Relaxed structures: LaIrSiP

In LaIrSiP, one Ir atom in 8 was replaced by Co or Cu. All runs used one cell of 32 atoms, in which the atoms and the lattice relaxed.

Co substituting for Ir in LaIrSiP (P4/nmm), 1 in 8, relaxed in r2SCAN:
{"group": "I-4m2", "cell": {"a": 8.271, "c": 18.602}, "sites": [["Co", "2a", 0, 0, 0], ["Ir", "2b", 0, 0, 0.5], ["Ir", "4f", 0, 0.5, 0.0006], ["Ir", "8g", 0.2486, 0.2486, 0], ["La", "8i", 0, 0.249, 0.8486], ["La", "8i", 0, 0.2507, 0.3482], ["P", "8i", 0, 0.2503, 0.1838], ["P", "8i", 0, 0.2506, 0.6838], ["Si", "8i", 0, 0.2425, 0.0631], ["Si", "8i", 0, 0.2505, 0.5639]]}

Co substituting for Ir in LaIrSiP (P4/nmm), 1 in 8, relaxed in PBEsol:
{"group": "I-4m2", "cell": {"a": 8.194, "c": 18.338}, "sites": [["Co", "2a", 0, 0, 0], ["Ir", "2b", 0, 0, 0.5], ["Ir", "4f", 0, 0.5, 0.0009], ["Ir", "8g", 0.2487, 0.2487, 0], ["La", "8i", 0, 0.2492, 0.8489], ["La", "8i", 0, 0.2508, 0.3485], ["P", "8i", 0, 0.2502, 0.1863], ["P", "8i", 0, 0.2504, 0.6865], ["Si", "8i", 0, 0.2417, 0.0647], ["Si", "8i", 0, 0.2508, 0.5656]]}

Co substituting for Ir in LaIrSiP (P4/nmm), 1 in 8, relaxed in HSE06:
{"group": "I-4m2", "cell": {"a": 8.235, "c": 18.521}, "sites": [["Co", "2a", 0, 0, 0], ["Ir", "2b", 0, 0, 0.5], ["Ir", "4f", 0, 0.5, 0.0002], ["Ir", "8g", 0.2488, 0.2488, 0], ["La", "8i", 0, 0.2491, 0.8495], ["La", "8i", 0, 0.2504, 0.3489], ["P", "8i", 0, 0.2504, 0.1838], ["P", "8i", 0, 0.2509, 0.6845], ["Si", "8i", 0, 0.2428, 0.0629], ["Si", "8i", 0, 0.2498, 0.5643]]}

Cu substituting for Ir in LaIrSiP (P4/nmm), 1 in 8, relaxed in r2SCAN:
{"group": "I-4m2", "cell": {"a": 8.32, "c": 18.538}, "sites": [["Cu", "2a", 0, 0, 0], ["Ir", "2b", 0, 0, 0.5], ["Ir", "4f", 0, 0.5, 0.5011], ["Ir", "8g", 0.249, 0.249, 0.5], ["La", "8i", 0, 0.2498, 0.8488], ["La", "8i", 0, 0.2501, 0.3475], ["P", "8i", 0, 0.2497, 0.1829], ["P", "8i", 0, 0.2504, 0.6846], ["Si", "8i", 0, 0.2477, 0.5644], ["Si", "8i", 0, 0.2489, 0.062]]}

Cu substituting for Ir in LaIrSiP (P4/nmm), 1 in 8, relaxed in PBEsol:
{"group": "I-4m2", "cell": {"a": 8.235, "c": 18.305}, "sites": [["Cu", "2a", 0, 0, 0], ["Ir", "2b", 0, 0, 0.5], ["Ir", "4f", 0, 0.5, 0.5009], ["Ir", "8g", 0.2492, 0.2492, 0.5], ["La", "8i", 0, 0.2498, 0.8491], ["La", "8i", 0, 0.2503, 0.348], ["P", "8i", 0, 0.2495, 0.1857], ["P", "8i", 0, 0.2502, 0.6873], ["Si", "8i", 0, 0.2482, 0.5661], ["Si", "8i", 0, 0.2484, 0.064]]}

Cu substituting for Ir in LaIrSiP (P4/nmm), 1 in 8, relaxed in HSE06:
{"group": "I-4m2", "cell": {"a": 8.292, "c": 18.452}, "sites": [["Cu", "2a", 0, 0, 0], ["Ir", "2b", 0, 0, 0.5], ["Ir", "4f", 0, 0.5, 0.5016], ["Ir", "8g", 0.2481, 0.2481, 0.5], ["La", "8i", 0, 0.2496, 0.8496], ["La", "8i", 0, 0.25, 0.3482], ["P", "8i", 0, 0.2497, 0.1828], ["P", "8i", 0, 0.2507, 0.6853], ["Si", "8i", 0, 0.247, 0.5649], ["Si", "8i", 0, 0.2496, 0.0616]]}
